Relaxed surfaces of Lu2Si2O7 (C2/m)

Miller indices refer to the conventional cell with roughly a = 6.8 Å, b = 8.8 Å, c = 4.7 Å, beta = 102.0°. A slab's termination, or an adsorbate's site, needn't be the most stable one. Unless it was free, the lattice is the bulk crystal's, which may come from another functional.

A (132) slab (14 Lu, 49 O and 14 Si atoms), relaxed in r2SCAN:
77
Lattice="7.7427 0 0 3.2023 10.5827 0 0 0 28.0835" pbc="T T F"
O 9.54 8.19 8.493
O 6.663 0.255 8.723
O 1.05 2.41 8.654
O 7.357 10.228 8.72
Lu 3.133 1.604 8.9
Si 8.853 9.549 9.007
O 1.5 0.04 9.232
Si 7.981 1.071 9.238
O 6.137 7.245 9.298
O 4.474 3.111 9.445
Lu 5.887 9.094 10.105
Lu 2.175 7.07 10.316
O 8.087 5.713 10.424
Si 6.6 6.365 10.55
O 8.49 8.957 10.538
O 7.459 1.755 10.621
Lu 8.713 3.609 10.739
Si 4.34 4.083 10.725
O 2.889 4.866 10.678
O 5.541 5.187 10.846
O 2.504 2.002 10.974
O 3.83 8.452 11.014
O 6.569 7.432 11.867
O 4.318 0.416 12.138
O 4.629 3.24 12.118
O 5.074 10.364 12.179
Si 2.859 1.114 12.274
Lu 6.182 1.655 12.282
Si 3.776 9.34 12.373
O 9.575 7.253 12.604
Lu 8.258 8.955 12.627
O 10.138 10.154 12.636
O 7.759 3.237 12.754
O 2.699 1.936 13.657
O 4.15 8.483 13.696
O 3.654 5.682 13.816
Lu 5.608 6.854 13.85
Si 2.188 6.383 13.935
O 8.791 5.236 14.042
Si 7.651 4.088 14.148
Lu 4.231 3.617 14.234
O 6.185 4.789 14.267
O 5.689 1.988 14.387
O 7.14 8.536 14.426
O 9.823 7.234 15.33
O 7.444 0.318 15.447
Lu 1.581 1.517 15.457
O 8.006 3.218 15.48
Si 6.063 1.132 15.71
Lu 3.656 8.817 15.801
Si 6.98 9.357 15.81
O 4.765 0.108 15.905
O 5.521 10.056 15.946
O 5.21 7.231 15.965
O 3.27 3.04 16.216
O 6.009 2.02 17.069
O 7.335 8.47 17.109
O 4.298 5.285 17.237
Lu 8.868 6.863 17.344
O 6.95 5.605 17.406
Si 5.499 6.389 17.358
O 1.349 1.515 17.546
Si 3.239 4.106 17.534
O 10.123 8.717 17.463
O 1.752 4.758 17.659
Lu 7.664 3.402 17.768
Lu 3.952 1.377 17.979
O 5.365 7.361 18.638
O 3.702 3.226 18.785
Si 9.601 9.401 18.845
O 8.339 10.431 18.851
Si 0.986 0.922 19.077
Lu 6.706 8.867 19.184
O 2.482 0.243 19.363
O 8.789 8.061 19.429
O 3.176 10.216 19.36
O 8.042 2.281 19.591
